Relaxed structures from a DFT study of interstitial H in amorphous InGaZnO4 of low density (5.53 g/cm³)

They can include metastable forms and reference structures, such as a clean host or a free molecule. Learned potentials proposed many of the starting structures, and made any amorphous part.

A periodic cell (24 Ga, 1 H, 24 In, 96 O and 24 Zn atoms, charge +1), relaxed in r2SCAN:
169
Lattice="13.19 0 0 0 13.19 0 0 0 13.19" pbc="T T T"
O 1.665 3.659 0.023
In 8.03 4.754 0.175
Zn 8.4 7.664 0.22
O 5.621 0.937 0.343
O 11.341 11.699 0.331
In 11.395 4.696 0.38
Zn 12.833 7.736 0.366
Ga 3.132 7.188 0.486
O 0.354 0.736 0.565
O 9.678 8.983 0.62
Ga 5.756 9.396 0.586
Zn 9.452 12.574 0.616
O 9.93 1.252 0.715
O 4.432 3.802 0.689
O 7.421 3.008 1.237
O 4.592 8.054 1.165
Zn 11.77 1.206 1.464
O 7.632 6.412 1.541
O 0.702 11.179 1.599
O 9.762 4.686 1.706
Zn 1.404 4.411 1.785
O 2.372 6.204 1.813
O 3.36 12.579 1.79
O 12.743 4.719 2.031
Ga 12.098 11.293 1.968
Zn 1.486 12.999 1.972
O 8.776 11.564 2.065
In 6.454 1.296 2.194
O 13.126 7.834 2.224
O 6.72 9.198 2.235
In 9.196 2.696 2.417
Ga 4.218 3.857 2.496
In 9.073 9.581 2.553
In 5.958 7.109 2.654
O 11.619 12.819 2.933
O 11.241 2.433 2.98
O 2.538 3.575 3.105
Ga 1.381 7.089 3.089
O 11.19 10.168 3.109
O 5.183 5.258 3.179
O 6.086 12.634 3.152
O 8.194 1.168 3.355
O 5.403 2.679 3.405
In 9.136 5.923 3.374
O 9.811 7.858 3.431
Ga 4.286 12.359 3.354
O 0.904 0.823 3.525
Zn 11.72 8.3 3.483
Ga 11.978 4.051 3.553
In 8.114 12.393 3.84
Ga 6.085 9.962 3.852
Zn 12.264 1.081 4.101
O 8.357 3.955 4.11
O 4.423 10.69 4.089
Ga 6.533 4.429 4.236
O 2.247 8.3 4.187
O 10.908 5.235 4.425
O 7.194 6.328 4.355
O 3.694 0.501 4.458
O 0.938 5.895 4.509
O 7.744 10.368 4.496
Zn 11.124 11.604 4.497
O 5.434 8.339 4.565
Zn 1.65 4.098 4.728
Ga 1.984 0.932 4.93
O 13.028 3.308 4.951
Zn 3.623 9.195 5.126
O 12.525 8.043 5.283
In 4.76 2.073 5.351
O 9.454 12.077 5.479
Zn 12.139 6.13 5.602
Zn 1.283 7.537 5.634
Ga 6.547 7.408 5.744
O 5.846 3.764 5.821
O 11.677 1.095 5.918
O 2.511 2.575 5.875
O 12.175 11.025 5.944
Zn 9.027 3.744 6.071
O 1.668 12.954 6.316
Ga 12.228 2.76 6.548
O 7.945 8.298 6.545
In 8.411 10.443 6.673
In 10.015 0.321 6.938
O 8.683 1.954 6.923
O 8.169 5.336 6.877
In 11.902 9.148 6.879
O 4.916 0.853 7.013
O 5.473 6.672 7.01
O 10.779 3.713 7.148
O 10.758 6.783 7.11
O 3.434 9.54 7.08
Zn 6.302 4.927 7.308
O 13.04 5.309 7.336
O 6.543 11.159 7.262
In 0.028 12.094 7.328
Ga 8.924 6.938 7.385
O 1.376 7.569 7.49
Ga 1.973 2.872 7.666
O 10.092 9.635 7.739
In 3.185 13.056 7.736
O 0.239 2.331 7.932
Ga 11.323 5.248 8.017
Zn 5.008 10.319 7.995
O 0.303 10.042 8.132
O 2.402 4.545 8.162
Ga 2.021 9.134 8.183
Zn 6.867 12.757 8.211
O 8.852 12.33 8.289
Ga 1.257 5.971 8.389
O 11.619 13.058 8.406
Zn 5.165 2.089 8.517
Zn 4.951 7.31 8.717
O 3.096 1.824 8.781
In 8.277 2.277 8.923
O 5.462 3.979 8.855
O 3.952 11.632 8.995
O 1.323 12.731 9.005
O 8.96 7.365 9.18
O 6.603 1.097 9.261
Zn 3.777 4.819 9.527
O 3.262 6.713 9.456
O 5.66 9.05 9.474
Ga 10.032 8.957 9.484
In 13.016 0.967 9.579
O 8.23 4.216 9.561
O 11.229 5.227 9.84
O 11.727 8.137 9.84
O 6.087 6.371 10.04
O 1.958 9.121 10.063
In 10.076 12.503 10.053
O 0.787 6.368 10.195
H 5.119 9.307 10.234
O 9.481 1.342 10.253
Ga 6.583 4.642 10.252
In 13.021 9.8 10.303
O 11.082 10.651 10.29
In 7.44 7.788 10.637
In 2.603 11.721 10.571
Ga 2.894 1.845 10.657
Zn 9.475 5.218 10.674
Ga 12.196 6.551 10.679
O 8.835 9.397 10.848
Ga 2.268 7.34 10.918
O 1.069 1.97 10.954
O 3.662 3.477 10.998
O 11.735 0.482 11.184
O 3.441 0.312 11.436
O 0.689 11.43 11.439
O 8.489 6.374 11.93
In 10.338 2.016 11.979
O 6.564 4.077 11.956
O 9.066 11.865 11.988
Zn 7.581 10.655 12.084
O 9.765 4.008 12.249
O 3.269 6.11 12.173
In 10.512 10.112 12.308
O 12.577 9.296 12.437
O 3.233 10.87 12.413
O 12.063 6.337 12.496
O 6.894 8.721 12.503
Zn 12.719 12.615 12.454
Ga 3.264 4.312 12.58
Ga 0.592 2.283 12.709
O 1.857 8.152 12.708
Zn 5.85 2.688 12.945
O 12.071 2.822 12.957
In 1.373 10.198 13.098
O 5.958 11.095 13.136
In 4.393 12.514 13.133

A periodic cell (24 Ga, 1 H, 24 In, 96 O and 24 Zn atoms, charge +1), relaxed in HSE06:
169
Lattice="13.19 0 0 0 13.19 0 0 0 13.19" pbc="T T T"
O 1.664 3.652 0.03
In 8.029 4.743 0.178
Zn 8.427 7.652 0.211
O 5.646 0.919 0.345
O 11.35 11.682 0.33
In 11.39 4.686 0.384
Zn 12.774 7.748 0.379
Ga 3.142 7.196 0.48
O 0.348 0.74 0.561
O 9.699 8.983 0.604
Ga 5.782 9.379 0.579
Zn 9.461 12.556 0.616
O 9.938 1.238 0.715
O 4.421 3.777 0.686
O 4.622 8.035 1.15
O 7.431 3.005 1.243
Zn 11.766 1.195 1.473
O 7.645 6.403 1.533
O 0.709 11.175 1.572
O 9.761 4.679 1.708
Zn 1.407 4.447 1.776
O 2.357 6.246 1.811
O 3.376 12.59 1.787
O 12.737 4.71 2.02
Ga 12.113 11.291 1.965
Zn 1.493 12.999 1.967
O 8.784 11.554 2.082
In 6.46 1.298 2.193
O 13.108 7.843 2.229
O 6.734 9.186 2.23
In 9.196 2.696 2.426
Ga 4.226 3.846 2.492
In 9.095 9.579 2.526
In 5.974 7.096 2.637
O 11.647 12.82 2.927
O 11.238 2.444 2.975
O 2.543 3.613 3.099
O 5.214 5.242 3.144
Ga 1.371 7.117 3.092
O 11.197 10.179 3.112
O 6.09 12.652 3.159
O 8.205 1.151 3.329
Ga 4.295 12.362 3.35
O 5.389 2.656 3.397
In 9.134 5.921 3.361
O 9.799 7.858 3.402
O 0.918 0.814 3.539
Ga 11.974 4.065 3.547
Zn 11.711 8.306 3.495
Ga 6.083 9.939 3.839
In 8.103 12.387 3.839
Zn 12.277 1.104 4.096
O 8.355 3.952 4.112
O 4.432 10.685 4.061
Ga 6.54 4.432 4.232
O 2.209 8.322 4.21
O 7.194 6.324 4.343
O 10.904 5.257 4.396
O 3.698 0.489 4.466
O 0.923 5.907 4.49
O 5.428 8.324 4.543
O 7.718 10.379 4.504
Zn 11.116 11.629 4.487
Zn 1.635 4.106 4.716
Ga 1.994 0.92 4.941
O 13.013 3.315 4.948
Zn 3.609 9.213 5.116
In 4.745 2.076 5.34
O 12.488 8.059 5.317
O 9.438 12.07 5.482
Zn 12.064 6.155 5.635
Zn 1.246 7.51 5.64
Ga 6.532 7.397 5.729
O 5.819 3.767 5.794
O 11.657 1.102 5.906
O 2.501 2.574 5.873
O 12.188 11.091 5.943
Zn 9.009 3.733 6.102
O 1.682 12.961 6.337
Ga 12.222 2.753 6.544
O 7.94 8.278 6.517
In 8.393 10.408 6.643
In 10.022 0.308 6.937
O 8.13 5.319 6.884
In 11.904 9.239 6.854
O 4.888 0.885 7.006
O 8.702 1.94 6.961
O 5.462 6.684 7.006
O 10.786 3.709 7.149
O 10.713 6.73 7.12
O 3.428 9.57 7.077
Zn 6.255 4.924 7.295
O 6.575 11.139 7.314
In 0.048 12.117 7.345
O 13.024 5.336 7.352
Ga 8.894 6.914 7.38
O 1.423 7.557 7.489
Ga 1.971 2.874 7.663
O 10.086 9.634 7.716
In 3.191 13.077 7.748
O 0.236 2.336 7.926
Ga 11.316 5.232 8.037
Zn 5 10.331 8.023
O 0.301 10.052 8.117
O 2.38 4.546 8.171
Ga 2.021 9.137 8.172
O 8.892 12.358 8.321
Zn 6.923 12.733 8.259
Ga 1.243 5.975 8.396
O 11.641 13.079 8.4
Zn 5.174 2.087 8.52
Zn 4.964 7.302 8.735
O 3.089 1.834 8.787
O 5.458 3.981 8.866
In 8.291 2.246 8.953
O 3.936 11.655 9.002
O 1.324 12.755 9.014
O 8.939 7.39 9.156
O 6.608 1.093 9.263
Zn 3.759 4.809 9.534
O 3.278 6.709 9.484
Ga 10.033 8.948 9.463
O 5.642 9.051 9.485
In 13.022 0.983 9.579
O 8.231 4.181 9.574
O 11.228 5.231 9.856
O 11.72 8.141 9.855
O 6.123 6.37 10.04
O 1.933 9.112 10.044
In 10.107 12.511 10.063
O 0.782 6.376 10.2
H 5.101 9.287 10.246
O 9.48 1.33 10.294
Ga 6.591 4.636 10.253
In 13.022 9.794 10.295
O 11.094 10.656 10.282
In 7.469 7.772 10.647
In 2.601 11.758 10.579
Ga 2.887 1.85 10.66
Zn 9.479 5.165 10.694
Ga 12.194 6.555 10.689
O 8.858 9.383 10.844
Ga 2.267 7.345 10.917
O 1.067 1.969 10.961
O 3.653 3.475 11.007
O 11.75 0.488 11.177
O 3.449 0.328 11.443
O 0.691 11.419 11.424
O 8.503 6.354 11.931
In 10.345 2.005 11.999
O 6.575 4.071 11.956
O 9.081 11.846 11.987
Zn 7.585 10.647 12.068
O 3.255 6.099 12.189
O 9.761 3.985 12.275
In 10.521 10.111 12.289
O 12.586 9.295 12.427
O 3.22 10.906 12.405
Zn 12.723 12.609 12.449
O 12.044 6.331 12.504
O 6.922 8.713 12.498
Ga 3.258 4.307 12.585
Ga 0.587 2.287 12.712
O 1.904 8.18 12.688
O 12.07 2.833 12.939
Zn 5.852 2.682 12.95
In 1.379 10.198 13.074
O 5.947 11.07 13.114
In 4.405 12.514 13.135

A periodic cell (24 Ga, 24 In, 96 O and 24 Zn atoms), relaxed in r2SCAN:
168
Lattice="13.19 0 0 0 13.19 0 0 0 13.19" pbc="T T T"
O 1.668 3.661 0.018
Zn 8.38 7.674 0.14
In 8.028 4.762 0.151
O 11.319 11.707 0.323
O 5.594 0.942 0.376
In 11.393 4.712 0.372
Zn 12.839 7.751 0.376
Ga 3.13 7.199 0.477
O 0.344 0.742 0.566
O 9.681 8.954 0.624
Ga 5.739 9.407 0.589
Zn 9.427 12.582 0.603
O 9.924 1.263 0.696
O 4.434 3.835 0.674
O 7.418 3.022 1.25
O 4.588 8.054 1.169
Zn 11.758 1.209 1.453
O 7.641 6.42 1.524
O 0.677 11.187 1.61
O 9.765 4.687 1.7
Zn 1.405 4.431 1.776
O 2.37 6.22 1.811
O 3.345 12.58 1.811
O 12.743 4.725 2.026
Ga 12.069 11.299 1.962
Zn 1.471 12.999 1.982
O 8.77 11.559 2.06
In 6.462 1.299 2.207
O 13.136 7.848 2.237
O 6.709 9.193 2.244
In 9.195 2.703 2.412
Ga 4.219 3.864 2.484
In 9.053 9.566 2.541
In 5.968 7.108 2.646
O 11.597 12.82 2.936
O 11.243 2.438 2.974
O 2.538 3.589 3.096
Ga 1.399 7.112 3.1
O 11.176 10.166 3.104
O 5.186 5.258 3.174
O 6.083 12.654 3.186
O 8.214 1.157 3.344
O 5.39 2.677 3.396
In 9.135 5.926 3.363
O 9.809 7.858 3.438
Ga 4.284 12.356 3.366
O 0.892 0.826 3.537
Ga 11.979 4.057 3.549
Zn 11.716 8.302 3.491
In 8.114 12.381 3.843
Ga 6.079 9.945 3.871
Zn 12.247 1.078 4.098
O 8.366 3.953 4.106
O 4.419 10.682 4.084
Ga 6.54 4.431 4.233
O 2.267 8.318 4.203
O 7.193 6.325 4.346
O 10.919 5.249 4.422
O 3.68 0.503 4.457
O 0.953 5.908 4.514
O 7.746 10.355 4.492
Zn 11.112 11.585 4.503
O 5.428 8.331 4.586
Zn 1.655 4.103 4.728
Ga 1.974 0.929 4.943
O 13.031 3.321 4.951
Zn 3.634 9.216 5.192
In 4.755 2.068 5.346
O 12.521 8.047 5.291
O 9.448 12.067 5.486
Zn 12.164 6.125 5.609
Zn 1.282 7.564 5.64
O 5.864 3.743 5.809
Ga 6.533 7.381 5.759
O 11.671 1.101 5.916
O 2.509 2.576 5.875
O 12.149 11.005 5.962
Zn 9.046 3.745 6.077
O 1.666 12.936 6.316
O 7.958 8.267 6.52
Ga 12.242 2.756 6.55
In 8.381 10.415 6.688
In 10.019 0.307 6.942
O 8.708 1.957 6.926
O 8.173 5.328 6.858
In 11.88 9.122 6.909
O 4.908 0.834 6.996
O 5.446 6.613 6.991
O 10.809 3.733 7.145
O 10.771 6.789 7.126
O 3.441 9.608 7.119
O 6.523 11.17 7.225
Zn 6.308 4.901 7.313
In 0.028 12.071 7.333
O 13.084 5.33 7.356
Ga 8.925 6.921 7.391
O 1.367 7.596 7.493
Ga 1.993 2.867 7.679
In 3.201 13.001 7.727
O 10.063 9.607 7.768
O 0.254 2.322 7.93
Ga 11.367 5.258 8.028
O 0.283 10.036 8.142
O 2.439 4.532 8.178
Ga 2.03 9.155 8.191
Zn 5.114 10.244 8.218
Zn 6.858 12.74 8.191
O 8.854 12.339 8.302
Ga 1.331 5.994 8.407
O 11.628 13.056 8.406
Zn 5.157 2.05 8.509
Zn 4.96 7.369 8.703
O 3.096 1.786 8.78
O 5.49 3.92 8.838
In 8.268 2.269 8.922
O 4 11.652 9.034
O 1.333 12.697 9.003
O 8.925 7.305 9.2
O 6.606 1.072 9.251
O 3.216 6.729 9.404
O 5.84 8.931 9.375
O 8.246 4.215 9.534
Zn 3.86 4.866 9.516
Ga 9.991 8.9 9.502
In 13.039 0.947 9.577
O 11.229 5.24 9.847
O 11.711 8.143 9.852
O 5.96 6.276 10.083
O 1.94 9.148 10.073
In 10.068 12.508 10.064
Ga 6.601 4.608 10.25
O 0.79 6.386 10.207
O 9.464 1.342 10.268
In 13.004 9.818 10.31
O 11.079 10.674 10.312
In 7.262 7.859 10.548
Zn 9.437 5.32 10.625
In 2.631 11.688 10.586
Ga 2.908 1.843 10.655
Ga 12.205 6.558 10.683
Ga 2.278 7.368 10.906
O 8.846 9.351 10.881
O 1.078 1.972 10.952
O 3.668 3.485 10.983
O 11.737 0.507 11.181
O 0.692 11.444 11.444
O 3.433 0.312 11.455
O 6.626 3.978 11.93
O 8.371 6.38 11.878
In 10.335 2.058 11.964
O 9.03 11.859 11.986
Zn 7.542 10.646 12.069
O 9.778 4.063 12.22
O 3.263 6.125 12.161
In 10.481 10.104 12.305
O 12.567 9.31 12.448
Zn 12.703 12.618 12.448
O 12.065 6.357 12.503
O 6.879 8.749 12.507
O 3.214 10.876 12.457
Ga 3.259 4.323 12.557
Ga 0.591 2.285 12.703
O 1.849 8.162 12.711
Zn 5.837 2.678 12.958
O 12.073 2.837 12.953
In 1.351 10.207 13.108
O 5.952 11.12 13.187
In 4.377 12.516 13.155

A periodic cell (24 Ga, 24 In, 96 O and 24 Zn atoms), relaxed in HSE06:
168
Lattice="13.19 0 0 0 13.19 0 0 0 13.19" pbc="T T T"
O 1.665 3.658 0.025
Zn 8.404 7.665 0.119
In 8.024 4.754 0.151
O 11.327 11.693 0.321
O 5.631 0.92 0.373
In 11.387 4.702 0.378
Zn 12.757 7.768 0.398
Ga 3.14 7.206 0.472
O 0.338 0.747 0.563
O 9.707 8.953 0.601
Ga 5.764 9.39 0.578
Zn 9.436 12.566 0.602
O 9.93 1.251 0.695
O 4.42 3.8 0.674
O 4.62 8.034 1.153
O 7.427 3.022 1.257
Zn 11.753 1.199 1.461
O 7.655 6.414 1.512
O 0.684 11.184 1.582
O 9.766 4.681 1.705
Zn 1.408 4.466 1.768
O 2.353 6.263 1.811
O 3.362 12.598 1.809
O 12.736 4.716 2.017
Ga 12.084 11.298 1.957
Zn 1.478 12.999 1.977
O 8.778 11.548 2.074
In 6.468 1.3 2.205
O 13.112 7.855 2.246
O 6.726 9.181 2.234
In 9.193 2.705 2.421
Ga 4.226 3.848 2.482
In 9.075 9.563 2.507
In 5.986 7.092 2.626
O 11.626 12.822 2.93
O 11.239 2.449 2.97
O 2.542 3.628 3.092
O 5.221 5.238 3.137
Ga 1.385 7.137 3.105
O 11.182 10.179 3.106
O 6.088 12.67 3.192
O 8.225 1.139 3.317
In 9.134 5.925 3.348
O 5.371 2.647 3.388
O 9.796 7.861 3.409
Ga 4.294 12.357 3.362
Ga 11.974 4.07 3.544
Zn 11.704 8.312 3.51
O 0.908 0.813 3.553
In 8.103 12.374 3.84
Ga 6.079 9.921 3.852
Zn 12.262 1.101 4.092
O 8.364 3.95 4.107
O 4.43 10.675 4.057
Ga 6.548 4.435 4.231
O 2.225 8.339 4.227
O 7.195 6.32 4.332
O 10.913 5.269 4.396
O 3.685 0.485 4.47
O 0.934 5.921 4.499
O 7.72 10.366 4.5
Zn 11.106 11.611 4.493
O 5.423 8.314 4.559
Zn 1.639 4.112 4.717
O 13.016 3.327 4.948
Ga 1.985 0.914 4.956
Zn 3.62 9.231 5.179
In 4.741 2.068 5.336
O 12.481 8.063 5.328
O 9.432 12.062 5.486
Zn 12.087 6.148 5.644
Zn 1.245 7.535 5.649
Ga 6.518 7.371 5.742
O 5.834 3.745 5.782
O 11.657 1.109 5.904
O 2.5 2.572 5.873
O 12.158 11.073 5.963
Zn 9.028 3.731 6.106
O 1.683 12.939 6.34
Ga 12.237 2.751 6.547
O 7.951 8.245 6.495
In 8.364 10.376 6.653
In 10.03 0.295 6.938
O 8.13 5.306 6.863
In 11.883 9.215 6.887
O 4.883 0.863 6.991
O 8.727 1.943 6.961
O 5.434 6.626 6.984
O 10.815 3.727 7.149
O 10.725 6.734 7.136
O 3.441 9.619 7.117
Zn 6.256 4.897 7.3
O 6.564 11.154 7.282
O 13.066 5.357 7.376
Ga 8.894 6.892 7.384
In 0.049 12.095 7.351
O 1.41 7.585 7.495
Ga 1.993 2.868 7.676
O 10.057 9.604 7.745
In 3.211 13.017 7.742
O 0.254 2.329 7.924
Ga 11.358 5.241 8.051
O 0.284 10.047 8.127
O 2.416 4.532 8.186
Ga 2.034 9.155 8.183
Zn 5.11 10.248 8.241
Zn 6.924 12.72 8.241
O 8.901 12.373 8.334
Ga 1.318 5.999 8.42
O 11.654 13.081 8.398
Zn 5.169 2.046 8.513
Zn 4.964 7.359 8.719
O 3.092 1.795 8.786
O 5.482 3.921 8.848
In 8.287 2.24 8.949
O 3.977 11.658 9.038
O 1.335 12.722 9.016
O 8.899 7.321 9.175
O 6.615 1.071 9.255
O 3.223 6.719 9.433
O 5.836 8.926 9.393
O 8.245 4.18 9.547
Zn 3.838 4.85 9.524
Ga 9.986 8.876 9.477
In 13.047 0.966 9.578
O 11.226 5.246 9.866
O 11.701 8.149 9.869
O 5.992 6.274 10.076
O 1.916 9.138 10.056
In 10.104 12.521 10.074
O 0.782 6.395 10.217
O 9.468 1.334 10.307
Ga 6.605 4.601 10.25
In 13.007 9.813 10.302
O 11.104 10.694 10.313
In 7.271 7.857 10.541
Zn 9.438 5.268 10.649
In 2.63 11.725 10.596
Ga 2.902 1.847 10.658
Ga 12.2 6.565 10.697
Ga 2.276 7.374 10.91
O 8.869 9.344 10.866
O 1.079 1.97 10.96
O 3.66 3.482 10.994
O 11.754 0.517 11.175
O 0.696 11.433 11.433
O 3.447 0.327 11.459
O 6.627 3.977 11.933
O 8.38 6.363 11.873
In 10.342 2.05 11.985
O 9.041 11.844 11.984
Zn 7.541 10.649 12.051
O 9.772 4.04 12.247
O 3.251 6.112 12.178
In 10.489 10.107 12.28
O 12.578 9.307 12.441
Zn 12.708 12.612 12.44
O 12.039 6.354 12.514
O 6.906 8.748 12.495
O 3.202 10.916 12.453
Ga 3.253 4.317 12.565
Ga 0.586 2.29 12.707
O 1.904 8.193 12.69
O 12.072 2.848 12.936
Zn 5.839 2.671 12.963
In 1.359 10.204 13.085
O 5.939 11.098 13.167
In 4.39 12.519 13.157

A periodic cell (24 Ga, 1 H, 24 In, 96 O and 24 Zn atoms, charge +1), relaxed in r2SCAN:
169
Lattice="13.19 0 0 0 13.19 0 0 0 13.19" pbc="T T T"
O 1.673 3.657 0.026
In 8.037 4.749 0.181
Zn 8.547 7.64 0.228
O 5.679 0.899 0.305
O 11.344 11.693 0.333
In 11.408 4.687 0.376
Ga 3.158 7.185 0.464
Zn 12.122 7.915 0.523
O 0.36 0.731 0.559
O 10.032 8.795 0.637
Ga 5.805 9.369 0.593
Zn 9.476 12.587 0.618
O 9.949 1.252 0.71
O 4.436 3.723 0.685
O 4.658 8.008 1.144
O 7.429 3.007 1.241
Zn 11.79 1.222 1.458
O 7.696 6.426 1.548
O 0.701 11.167 1.592
O 9.779 4.679 1.712
Zn 1.42 4.46 1.768
O 2.324 6.269 1.795
O 3.375 12.627 1.793
O 12.751 4.723 2.026
Ga 12.104 11.295 1.975
O 8.745 11.488 1.983
Zn 1.491 12.987 1.962
In 6.464 1.287 2.174
O 12.976 7.865 2.226
O 6.762 9.187 2.242
In 9.211 2.692 2.413
Ga 4.235 3.82 2.489
In 9.104 9.537 2.515
In 5.988 7.09 2.643
O 11.614 12.827 2.923
O 11.258 2.442 2.974
Ga 1.277 7.138 3.032
O 2.545 3.605 3.094
O 5.22 5.226 3.133
O 11.165 10.189 3.122
O 6.094 12.63 3.138
O 8.231 1.121 3.292
O 5.412 2.646 3.41
In 9.14 5.908 3.38
Ga 4.294 12.364 3.35
O 0.911 0.821 3.519
O 9.79 7.855 3.469
Ga 11.989 4.064 3.551
Zn 11.688 8.336 3.59
Ga 6.09 9.943 3.849
In 8.123 12.352 3.786
O 4.426 10.676 4.042
Zn 12.275 1.091 4.093
O 8.361 3.937 4.112
O 2.176 8.334 4.14
Ga 6.541 4.416 4.234
O 10.906 5.231 4.436
O 7.192 6.316 4.36
O 3.702 0.486 4.48
O 0.898 5.916 4.469
O 5.421 8.323 4.546
O 7.743 10.363 4.494
Zn 11.116 11.637 4.499
Zn 1.648 4.126 4.706
Ga 1.99 0.948 4.925
O 13.037 3.324 4.955
Zn 3.588 9.197 5.067
O 12.523 8.047 5.331
In 4.768 2.065 5.362
O 9.439 12.095 5.457
Zn 12.128 6.132 5.624
Zn 1.293 7.519 5.615
Ga 6.534 7.407 5.74
O 5.832 3.773 5.815
O 11.665 1.117 5.901
O 2.521 2.595 5.865
O 12.169 11.05 5.937
Zn 9.041 3.765 6.08
O 1.666 12.982 6.317
Ga 12.23 2.772 6.548
O 7.932 8.303 6.535
In 8.398 10.454 6.658
In 10.001 0.343 6.912
O 8.676 1.977 6.919
O 8.158 5.341 6.881
In 11.898 9.183 6.892
O 4.933 0.855 7.029
O 5.469 6.682 7.02
O 3.434 9.573 7.023
O 10.74 6.778 7.12
O 10.789 3.726 7.167
Zn 6.291 4.931 7.304
O 6.537 11.173 7.253
In 0.029 12.117 7.318
O 13.043 5.338 7.352
Ga 8.909 6.946 7.385
O 1.428 7.569 7.469
Ga 1.978 2.893 7.657
O 10.077 9.654 7.726
In 3.186 13.064 7.738
O 0.246 2.341 7.923
Ga 11.329 5.264 8.042
Zn 5.002 10.323 7.972
Ga 2.034 9.161 8.14
O 0.307 10.058 8.101
O 2.394 4.559 8.19
Zn 6.852 12.782 8.189
O 8.845 12.353 8.267
Ga 1.259 5.998 8.408
O 11.618 13.091 8.385
Zn 5.164 2.108 8.531
Zn 4.979 7.322 8.738
O 3.098 1.835 8.766
In 8.278 2.295 8.922
O 5.468 4.002 8.866
O 3.946 11.627 8.984
O 1.32 12.736 9.001
O 8.942 7.402 9.174
O 6.607 1.115 9.263
O 3.283 6.73 9.469
Ga 10.039 8.968 9.467
O 5.672 9.075 9.482
In 13.024 0.978 9.573
O 8.243 4.232 9.57
Zn 3.774 4.831 9.552
O 11.735 8.157 9.811
O 11.255 5.255 9.864
O 1.977 9.175 10.011
In 10.092 12.524 10.011
O 6.105 6.399 10.075
O 9.489 1.352 10.241
O 0.792 6.424 10.214
H 5.107 9.342 10.221
O 11.096 10.679 10.246
Ga 6.596 4.663 10.259
In 13.034 9.812 10.273
Ga 2.899 1.84 10.644
In 2.6 11.702 10.569
Zn 9.506 5.2 10.695
Ga 12.201 6.599 10.716
In 7.469 7.801 10.674
Ga 2.302 7.384 10.914
O 8.89 9.399 10.877
O 1.076 1.974 10.951
O 3.68 3.461 10.995
O 11.742 0.479 11.177
O 3.454 0.309 11.41
O 0.678 11.422 11.43
O 8.514 6.365 11.935
In 10.352 2.008 11.971
O 6.568 4.084 11.961
O 9.08 11.874 11.982
Zn 7.573 10.713 12.096
O 3.295 6.07 12.181
O 9.763 3.986 12.261
In 10.515 10.152 12.261
O 12.575 9.292 12.41
O 3.194 10.914 12.436
Zn 12.73 12.611 12.449
O 11.905 6.399 12.516
Ga 3.283 4.287 12.583
O 2.055 8.232 12.611
O 7.055 8.744 12.585
Ga 0.609 2.281 12.709
Zn 5.872 2.661 12.918
O 12.085 2.821 12.945
In 1.342 10.148 13.088
O 5.927 11.056 13.096
In 4.383 12.518 13.124
